Relaxed surfaces of Ni2GeSi (P21/m)

Miller indices refer to the conventional cell with roughly a = 5.3 Å, b = 3.4 Å, c = 5.8 Å, beta = 90.1°. A slab's termination, or an adsorbate's site, needn't be the most stable one. Unless it was free, the lattice is the bulk crystal's, which may come from another functional.

A (011) slab with C added as an adsorbate (CGe12Ni24Si12), relaxed in RPBE with the first 24 atoms held:
49
Lattice="5.3179 6.7567 0 -5.3249 6.7567 0 0 0 21.8991" pbc="T T F"
Ge 1.747 4.009 5.7
Ge 1.743 10.765 5.7
Si -4.362 7.395 6.06
Si 0.959 7.395 6.06
Ni 0.06 5.403 6.746
Ni -2.643 8.72 6.725
Ni 2.678 8.72 6.725
Ni 0.056 12.16 6.746
Ni 0.065 2.608 6.885
Ni 0.062 9.364 6.885
Ni -2.73 6.077 6.986
Ni 2.592 6.077 6.986
Ge -1.666 4.045 7.648
Ge -1.669 10.801 7.648
Si -0.991 7.391 7.657
Si 4.33 7.391 7.657
Ge 1.62 2.528 8.753
Si -4.309 5.885 8.768
Si 1.012 5.885 8.768
Ge 1.616 9.285 8.753
Ni -2.611 7.229 9.496
Ni 2.71 7.229 9.496
Ni -0.024 3.984 9.616
Ni -0.027 10.741 9.616
Ni 0.026 1.032 9.772
Ni 0.005 7.791 9.806
Ni -2.73 4.532 9.911
Ni 2.606 4.549 9.859
Si -1.007 5.867 10.585
Si 4.3 5.886 10.617
Ge -1.599 2.476 10.676
Ge -1.654 9.259 10.666
Ge 1.666 7.716 11.733
Si 0.973 11.14 11.741
Si 0.971 4.34 11.762
Ge -3.664 7.73 11.779
Ni -2.588 5.686 12.393
Ni 2.709 5.654 12.381
Ni -0.075 9.183 12.482
Ni -0.059 2.401 12.618
Ni -0.043 6.349 12.574
Ni -0.098 13.151 12.63
Ni 2.615 9.777 12.671
Ni -2.703 9.756 12.751
Si -0.965 11.152 13.319
Si -1.001 4.309 13.467
Ge 3.532 7.73 13.707
C -1.384 5.981 14.014
Ge -1.681 7.855 13.978

A (011) slab with C added as an adsorbate (CGe12Ni24Si12), relaxed in RPBE with the first 24 atoms held:
49
Lattice="5.3179 6.7567 0 -5.3249 6.7567 0 0 0 21.8991" pbc="T T F"
Ge 1.747 4.009 5.7
Ge 1.743 10.765 5.7
Si -4.362 7.395 6.06
Si 0.959 7.395 6.06
Ni 0.06 5.403 6.746
Ni -2.643 8.72 6.725
Ni 2.678 8.72 6.725
Ni 0.056 12.16 6.746
Ni 0.065 2.608 6.885
Ni 0.062 9.364 6.885
Ni -2.73 6.077 6.986
Ni 2.592 6.077 6.986
Ge -1.666 4.045 7.648
Ge -1.669 10.801 7.648
Si -0.991 7.391 7.657
Si 4.33 7.391 7.657
Ge 1.62 2.528 8.753
Si -4.309 5.885 8.768
Si 1.012 5.885 8.768
Ge 1.616 9.285 8.753
Ni -2.611 7.229 9.496
Ni 2.71 7.229 9.496
Ni -0.024 3.984 9.616
Ni -0.027 10.741 9.616
Ni 0.008 1.03 9.8
Ni 0.016 7.771 9.81
Ni -2.711 4.534 9.891
Ni 2.604 4.535 9.912
Si -1.001 5.86 10.638
Ge -1.648 2.511 10.725
Si 4.277 5.887 10.666
Ge -1.65 9.243 10.651
Si 0.97 11.257 11.65
Ge 1.734 7.555 11.714
Si 1.03 4.305 11.764
Ge -3.63 7.695 11.814
Ni -2.526 5.643 12.386
Ni -0.013 8.946 12.384
Ni -0.081 2.361 12.531
Ni 2.783 5.601 12.539
Ni -0.084 13.149 12.644
Ni -0.02 6.254 12.669
Ni -2.626 9.751 12.751
Ni 2.533 9.783 12.894
Si -0.918 4.3 13.406
C 0.801 10.373 13.404
Si -0.905 11.034 13.571
Ge -1.658 7.706 13.731
Ge 3.589 7.709 13.744

A (011) slab with C added as an adsorbate (CGe12Ni24Si12), relaxed in RPBE with the first 24 atoms held:
49
Lattice="5.3179 6.7567 0 -5.3249 6.7567 0 0 0 21.8991" pbc="T T F"
Ge 1.747 4.009 5.7
Ge 1.743 10.765 5.7
Si -4.362 7.395 6.06
Si 0.959 7.395 6.06
Ni 0.06 5.403 6.746
Ni -2.643 8.72 6.725
Ni 2.678 8.72 6.725
Ni 0.056 12.16 6.746
Ni 0.065 2.608 6.885
Ni 0.062 9.364 6.885
Ni -2.73 6.077 6.986
Ni 2.592 6.077 6.986
Ge -1.666 4.045 7.648
Ge -1.669 10.801 7.648
Si -0.991 7.391 7.657
Si 4.33 7.391 7.657
Ge 1.62 2.528 8.753
Si -4.309 5.885 8.768
Si 1.012 5.885 8.768
Ge 1.616 9.285 8.753
Ni -2.611 7.229 9.496
Ni 2.71 7.229 9.496
Ni -0.024 3.984 9.616
Ni -0.027 10.741 9.616
Ni 0.026 1.018 9.807
Ni 0.014 7.792 9.753
Ni 2.603 4.544 9.894
Ni -2.706 4.553 9.875
Ge -1.652 2.489 10.601
Si -0.996 5.898 10.635
Ge -1.637 9.239 10.629
Si 4.298 5.871 10.653
Si 1.011 11.084 11.729
Si 0.965 4.367 11.779
Ge -3.642 7.673 11.758
Ge 1.685 7.653 11.752
Ni -0.069 2.356 12.419
Ni -2.569 5.649 12.389
Ni -0.055 9.079 12.437
Ni 2.724 5.653 12.477
Ni -0.047 6.325 12.704
Ni 2.636 9.722 12.671
Ni -2.691 9.775 12.655
Ni -0.03 13.02 12.655
Si -0.933 11.028 13.307
Si -0.985 4.417 13.5
Ge -1.736 7.744 13.699
C -1.198 2.717 14.031
Ge 3.688 7.611 13.963

A (011) slab with O added as an adsorbate (Ge12Ni24OSi12), relaxed in RPBE with the first 24 atoms held:
49
Lattice="5.3179 6.7567 0 -5.3249 6.7567 0 0 0 21.8991" pbc="T T F"
Ge 1.747 4.009 5.7
Ge 1.743 10.765 5.7
Si -4.362 7.395 6.06
Si 0.959 7.395 6.06
Ni 0.06 5.403 6.746
Ni -2.643 8.72 6.725
Ni 2.678 8.72 6.725
Ni 0.056 12.16 6.746
Ni 0.065 2.608 6.885
Ni 0.062 9.364 6.885
Ni -2.73 6.077 6.986
Ni 2.592 6.077 6.986
Ge -1.666 4.045 7.648
Ge -1.669 10.801 7.648
Si -0.991 7.391 7.657
Si 4.33 7.391 7.657
Ge 1.62 2.528 8.753
Si -4.309 5.885 8.768
Si 1.012 5.885 8.768
Ge 1.616 9.285 8.753
Ni -2.611 7.229 9.496
Ni 2.71 7.229 9.496
Ni -0.024 3.984 9.616
Ni -0.027 10.741 9.616
Ni 0.021 1.023 9.771
Ni 0.014 7.79 9.766
Ni -2.711 4.536 9.88
Ni 2.602 4.532 9.895
Si -1.014 5.882 10.628
Si 4.301 5.877 10.627
Ge -1.634 9.238 10.638
Ge -1.612 2.483 10.654
Si 1.009 11.146 11.746
Si 0.937 4.372 11.769
Ge -3.679 7.714 11.753
Ge 1.661 7.73 11.758
Ni -2.559 5.693 12.413
Ni 2.711 5.682 12.388
Ni -0.075 2.403 12.504
Ni -0.067 9.179 12.481
Ni -0.053 6.347 12.611
Ni -0.073 13.109 12.647
Ni -2.7 9.804 12.656
Ni 2.651 9.809 12.672
Si -0.983 11.129 13.297
Si -1.004 4.36 13.611
Ge -1.744 7.735 13.62
Ge 3.576 7.772 13.658
O -0.554 4.6 15.093

A (001) slab with C added as an adsorbate (CGe8Ni16Si8), relaxed in RPBE with the first 16 atoms held:
33
Lattice="3.4335 5.3214 0 -3.4335 5.3214 0 0 0 24.5828" pbc="T T F"
Ge 0.858 3.604 5.778
Ge 0.858 8.925 5.778
Ni -0.858 5.239 6.517
Ni 2.575 5.239 6.517
Ni -0.858 2.588 7.119
Ni -0.858 7.909 7.119
Si -2.575 6.31 7.602
Si 0.858 6.31 7.602
Si -0.858 4.317 8.614
Si 2.575 4.317 8.614
Ni 0.858 2.711 9.181
Ni 0.858 8.033 9.181
Ni -2.575 5.322 9.853
Ni 0.858 5.322 9.853
Ge -0.858 1.654 10.522
Ge -0.858 6.975 10.522
Ge 0.876 3.667 11.564
Ge 0.84 8.988 11.564
Ni -0.858 5.33 12.19
Ni 2.575 5.308 12.297
Ni -0.858 2.602 12.856
Ni -0.858 7.938 12.969
Si -2.574 6.323 13.487
Si 0.857 6.323 13.487
Si -0.858 4.43 14.366
Si 2.575 4.199 14.637
Ni 0.659 2.739 14.987
Ni 1.058 8.06 14.987
Ni -2.521 5.427 15.615
Ni 0.804 5.427 15.615
Ge -0.858 7.126 16.098
C 2.575 5.301 16.217
Ge -0.858 1.834 16.882

A (001) slab with C added as an adsorbate (CGe8Ni16Si8), relaxed in RPBE with the first 16 atoms held:
33
Lattice="3.4335 5.3214 0 -3.4335 5.3214 0 0 0 24.5828" pbc="T T F"
Ge 0.858 3.604 5.778
Ge 0.858 8.925 5.778
Ni -0.858 5.239 6.517
Ni 2.575 5.239 6.517
Ni -0.858 2.588 7.119
Ni -0.858 7.909 7.119
Si -2.575 6.31 7.602
Si 0.858 6.31 7.602
Si -0.858 4.317 8.614
Si 2.575 4.317 8.614
Ni 0.858 2.711 9.181
Ni 0.858 8.033 9.181
Ni -2.575 5.322 9.853
Ni 0.858 5.322 9.853
Ge -0.858 1.654 10.522
Ge -0.858 6.975 10.522
Ge 0.821 3.654 11.564
Ge 0.896 8.976 11.564
Ni 2.575 5.365 12.16
Ni -0.858 5.303 12.322
Ni -0.858 7.833 12.823
Ni -0.858 2.663 13.071
Si -2.59 6.301 13.542
Si 0.874 6.301 13.542
Si 2.575 4.348 14.13
Si -0.858 4.409 14.645
Ni 1.039 2.741 15.002
Ni 0.678 8.063 15.002
Ni -2.885 5.245 15.69
Ni 1.168 5.245 15.69
C -0.858 9.002 15.988
Ge -0.858 1.901 16.162
Ge -0.858 7.05 16.773

A (001) slab with O added as an adsorbate (Ge8Ni16OSi8), relaxed in RPBE with the first 16 atoms held:
33
Lattice="3.4335 5.3214 0 -3.4335 5.3214 0 0 0 24.5828" pbc="T T F"
Ge 0.858 3.604 5.778
Ge 0.858 8.925 5.778
Ni -0.858 5.239 6.517
Ni 2.575 5.239 6.517
Ni -0.858 2.588 7.119
Ni -0.858 7.909 7.119
Si -2.575 6.31 7.602
Si 0.858 6.31 7.602
Si -0.858 4.317 8.614
Si 2.575 4.317 8.614
Ni 0.858 2.711 9.181
Ni 0.858 8.033 9.181
Ni -2.575 5.322 9.853
Ni 0.858 5.322 9.853
Ge -0.858 1.654 10.522
Ge -0.858 6.975 10.522
Ge 0.858 3.668 11.559
Ge 0.859 8.989 11.559
Ni -0.858 5.332 12.247
Ni 2.575 5.312 12.248
Ni -0.858 2.652 12.907
Ni -0.858 7.873 12.897
Si -2.605 6.335 13.482
Si 0.888 6.335 13.482
Si 2.575 4.217 14.43
Si -0.858 4.475 14.481
Ni 0.725 2.771 14.993
Ni 0.992 8.092 14.993
Ni -2.702 5.423 15.595
Ni 0.986 5.423 15.595
Ge -0.858 7.011 15.973
Ge -0.858 2.142 16.772
O 2.575 5.618 16.829
